Relaxed structures: amorphous Co57B22Fe21

A learned potential made each cell by melting and quenching, and DFT then relaxed it at 0 K.

A cell of the glass, with its volume free (B22Co56Fe21), relaxed in r2SCAN:
99
Lattice="9.9164 0 0 0 9.9164 0 0 0 9.9164" pbc="T T T"
B 1.047 0.015 0.012
Co 2.808 8.725 0.006
Co 5.301 8.79 0.117
B 3.67 3.185 0.155
B 3.238 5.033 0.372
Co 8.72 6.839 0.568
Fe 9.753 4.459 0.723
Co 1.578 6.217 0.941
Co 4.062 6.884 0.856
Fe 6.335 0.858 1.041
Co 6.38 6.721 0.959
Fe 9.198 9.877 1.048
Fe 2.161 1.422 1.125
Co 8.434 2.275 1.254
Co 7.429 4.691 1.323
Co 4.881 4.465 1.395
B 0.586 2.725 1.698
B 1.451 9.389 1.674
Co 4.389 2.069 1.798
Co 2.391 3.786 1.788
Co 3.821 9.625 1.858
Co 7.235 8.815 1.969
Fe 0.067 7.794 2.261
B 8.915 5.66 2.361
Co 6.404 2.899 2.512
Co 2.532 7.761 2.52
Co 3.458 5.679 2.813
Co 0.354 1.089 2.943
Fe 5.215 7.635 3.023
Fe 7.783 1.038 3.112
Fe 8.995 3.576 3.07
Fe 0.963 5.319 3.063
Co 6.035 5.136 3.33
Co 7.722 7.015 3.253
Co 5.458 0.272 3.4
Fe 4.016 3.422 3.643
Co 2.91 1.092 3.772
Co 1.422 2.957 3.788
B 6.917 8.849 3.986
Fe 1.523 9.067 4.036
B 3.775 9.135 4.046
Co 9.003 9.194 4.118
B 5.738 2.077 4.248
B 9.202 1.906 4.549
Co 8.391 5.331 4.534
B 4.382 5.328 4.604
Co 0.27 6.986 4.563
Co 7.48 2.965 4.721
Co 3.507 7.194 4.782
Co 2.343 5.025 4.931
Fe 6.997 0.639 5.335
Co 6.002 6.318 5.343
Fe 5.386 8.658 5.493
Fe 0.818 0.927 5.615
Co 4.534 1.12 5.569
Co 0.043 3.676 5.551
Co 2.767 2.753 5.725
Fe 5.209 3.62 5.674
Co 7.835 7.932 5.702
Co 2.849 9.294 5.975
B 8.786 9.758 6.207
Co 0.448 8.554 6.405
Co 7.475 4.317 6.505
Co 9.487 5.874 6.543
Co 1.934 6.877 6.516
Fe 8.575 1.938 6.713
Fe 4.171 5.532 6.772
B 7.427 6.238 6.794
B 3.977 7.64 6.845
Co 1.746 4.647 7.13
B 3.467 1.492 7.39
Co 1.25 2.375 7.398
Co 7.094 9.625 7.393
Co 5.876 1.927 7.465
B 5.787 4.065 7.704
Co 6.026 7.423 7.675
Fe 4.537 9.53 7.725
B 2.632 8.267 7.89
Co 3.91 3.363 8.025
Fe 8.533 7.568 7.993
Co 9.523 0.126 8.124
B 7.342 3.252 8.135
Co 9.382 3.778 8.067
Co 2.029 0.266 8.183
Co 0.295 5.86 8.726
Co 2.69 6.298 8.736
B 4.225 7.612 8.708
Co 7.418 5.366 8.754
B 6.059 0.48 8.932
Co 7.825 1.484 9.031
B 2.509 2.152 8.973
Fe 5.059 5.509 9.092
Fe 0.677 8.067 9.177
Co 1.796 4.002 9.353
Co 4.228 1.211 9.465
Co 0.35 1.945 9.581
Co 7.562 8.882 9.576
Co 5.949 3.114 9.708
B 8.097 3.53 9.672

A cell of the glass, with its volume free (B22Co58Fe21), relaxed in r2SCAN:
101
Lattice="10.0005 0 0 0 10.0005 0 0 0 10.0005" pbc="T T T"
Co 4.751 5.648 0.062
Co 1.482 2.754 0.305
Fe 1.012 6.846 0.28
Fe 6.732 9.039 0.334
Co 3.538 1.738 0.506
B 8.968 7.229 0.587
Co 8.291 4.073 0.686
B 9.463 0.216 0.886
B 1.981 8.526 0.903
Co 3.937 9.168 1.086
Co 5.633 0.904 1.185
Co 1.509 0.427 1.326
Fe 2.839 4.415 1.361
Co 3.092 6.892 1.596
Fe 9.585 2.166 1.661
Co 5.544 7.307 1.742
Co 9.979 8.506 1.686
Co 7.102 2.544 1.908
Co 6.447 5.013 1.893
B 4.522 5.53 2.106
Fe 9.045 5.868 2.1
Co 7.896 0.228 2.21
Co 4.732 3.135 2.224
Co 0.686 4.195 2.228
Fe 7.718 7.731 2.541
Fe 2.245 2.235 2.603
B 6.001 9.272 2.645
B 8.104 4.064 2.764
B 4.079 8.203 2.883
Co 3.865 0.557 3.025
Co 2.074 8.794 3.021
Fe 1.117 6.532 3.146
Co 0.109 0.372 3.373
Co 6.037 1.277 3.541
B 9.777 8.371 3.626
B 0.5 2.523 3.674
Co 8.499 2.145 3.969
Co 4.718 4.908 3.958
Co 6.532 3.487 4.119
Fe 7.268 5.696 4.149
Co 5.702 7.732 4.067
Co 3.261 6.675 4.177
Co 3.868 2.757 4.318
Fe 1.989 4.171 4.289
Fe 9.415 4.496 4.296
Co 7.734 9.247 4.416
B 5.693 9.65 4.523
Co 1.985 0.973 4.745
Fe 3.689 8.876 4.859
Fe 9.213 6.94 4.975
Fe 1.205 8.582 5.333
B 7.218 7.465 5.351
Co 4.532 0.949 5.623
Co 1.385 6.166 5.562
Co 9.354 0.464 5.68
Fe 7.029 1.242 5.74
Co 0.343 2.706 5.668
Fe 5.345 6.215 5.865
Co 7.7 3.773 6.114
Fe 5.227 3.201 6.189
Co 3.464 4.886 6.315
B 1.528 4.274 6.428
Co 5.902 8.753 6.386
Co 2.725 2.562 6.467
Co 9.615 5.042 6.611
Fe 3.211 7.335 6.721
Co 8.577 8.401 6.704
Co 7.436 6.225 6.975
Co 3.197 9.623 7.014
Co 1.236 0.807 7.083
B 5.647 0.712 7.308
Fe 8.895 2.028 7.476
B 9.514 9.903 7.701
Co 1.057 8.36 7.821
Co 6.678 2.5 7.932
Co 5.663 4.71 7.932
Co 1.675 5.764 7.947
Co 7.394 0.048 7.953
Co 0.819 3.307 8.031
Co 4.225 1.749 8.135
Co 5.403 7.116 8.134
B 3.795 5.773 8.169
B 7.286 7.979 8.239
Co 8.208 4.364 8.41
Fe 9.362 6.623 8.418
B 2.247 1.971 8.531
Co 4.941 9.405 8.738
Co 3.242 3.876 8.787
Co 0.297 1.003 9.236
B 5.991 1.085 9.162
Co 3.123 7.626 9.176
Fe 2.519 9.966 9.239
Co 8.94 8.824 9.369
B 9.391 2.862 9.485
B 2.654 5.667 9.71
Co 0.375 4.739 9.834
B 6.616 4.721 9.753
Co 7.932 1.394 9.931
Co 5.487 3.08 9.939
Co 7.226 6.624 9.852
B 4.982 7.741 9.959

A cell of the glass, with its volume free (B22Co56Fe21), relaxed in r2SCAN:
99
Lattice="9.9145 0 0 0 9.9145 0 0 0 9.9145" pbc="T T T"
Co 3.773 8.801 0.273
Co 4.445 4.769 0.534
B 9.159 9.223 0.502
B 4.885 0.52 0.842
Co 7.683 7.676 0.752
Fe 2.558 1.198 0.867
B 4.551 6.837 0.91
Fe 1.466 8.883 0.923
Co 8.531 5.529 1.107
B 7.703 2.012 1.264
Co 2.218 4.094 1.331
Co 4.457 2.539 1.442
Co 9.23 3.262 1.381
Co 6.649 3.758 1.395
Co 7.479 0.035 1.629
Co 9.841 0.864 1.675
Co 1.033 6.27 1.829
Co 5.51 8.455 1.803
B 3.319 5.821 1.896
B 1.046 2.5 1.964
B 6.108 1.546 2.146
Co 6.347 6.08 2.113
Co 3.2 7.763 2.235
Fe 9.344 8.075 2.324
Co 3.97 0.2 2.677
B 8.161 4.261 2.808
B 1.417 7.886 2.939
Co 2.689 2.33 2.997
Co 4.193 4.319 2.985
Co 1.486 9.909 3.191
Co 7.745 2.283 3.259
Fe 0.451 4.313 3.286
Co 7.042 8.062 3.374
Co 8.652 6.083 3.553
Co 6.386 4.38 3.849
Co 2.434 5.897 3.778
Fe 4.724 6.763 3.752
Fe 8.883 9.854 3.829
Co 6.345 0.287 3.892
Fe 4.922 2.249 4.01
Co 0.378 2.063 4.078
Fe 2.886 8.494 4.486
Co 0.534 7.784 4.646
B 8.524 7.852 4.609
B 4.485 9.897 4.626
Co 2.331 3.614 4.895
Co 8.457 4.06 5.022
Co 6.727 6.341 5.02
Fe 2.88 1.165 5.059
Co 4.604 4.806 5.367
Fe 8.208 1.538 5.509
Fe 0.878 5.567 5.543
Fe 5.377 8.299 5.572
B 0.346 3.489 5.678
Fe 0.707 0.069 5.837
Fe 6.234 3.06 5.935
B 1.326 2.132 5.991
Co 7.69 9.131 6.031
Co 5.454 0.827 6.145
Co 3.343 6.831 6.148
Fe 8.699 6.489 6.168
B 2.792 4.953 6.251
B 1.707 7.948 6.263
B 5.279 6.363 6.51
Co 3.897 2.869 6.624
Co 3.488 9.339 6.6
B 7.99 3.156 7.071
Co 6.863 5.012 7.12
Co 9.877 8.086 7.249
B 9.003 0.193 7.251
Co 9.416 4.544 7.327
Co 9.698 2.056 7.392
B 5.987 9.274 7.435
Fe 1.724 3.678 7.453
Co 6.741 7.368 7.471
Co 2.217 1.279 7.634
Co 7.227 1.284 7.713
B 5.324 2.105 7.841
Co 1.524 6.053 7.791
Fe 4.067 5.144 7.933
Fe 4.541 7.615 8.227
Co 2.193 8.218 8.239
Co 4.456 0.498 8.487
Co 8.427 6.19 8.63
Co 8.165 8.901 8.619
Fe 0.533 0.047 8.845
Co 5.83 3.757 8.759
B 2.595 0.015 9.108
Co 3.575 2.819 9.093
Co 8.15 3.621 9.145
B 2.47 4.532 9.257
Co 6.1 9.088 9.512
Co 8.637 1.296 9.594
Fe 0.911 2.588 9.557
Co 0.461 4.927 9.637
Co 6.255 6.063 9.582
Fe 0.142 7.383 9.636
Co 6.176 1.702 9.884
Co 2.662 6.486 9.908
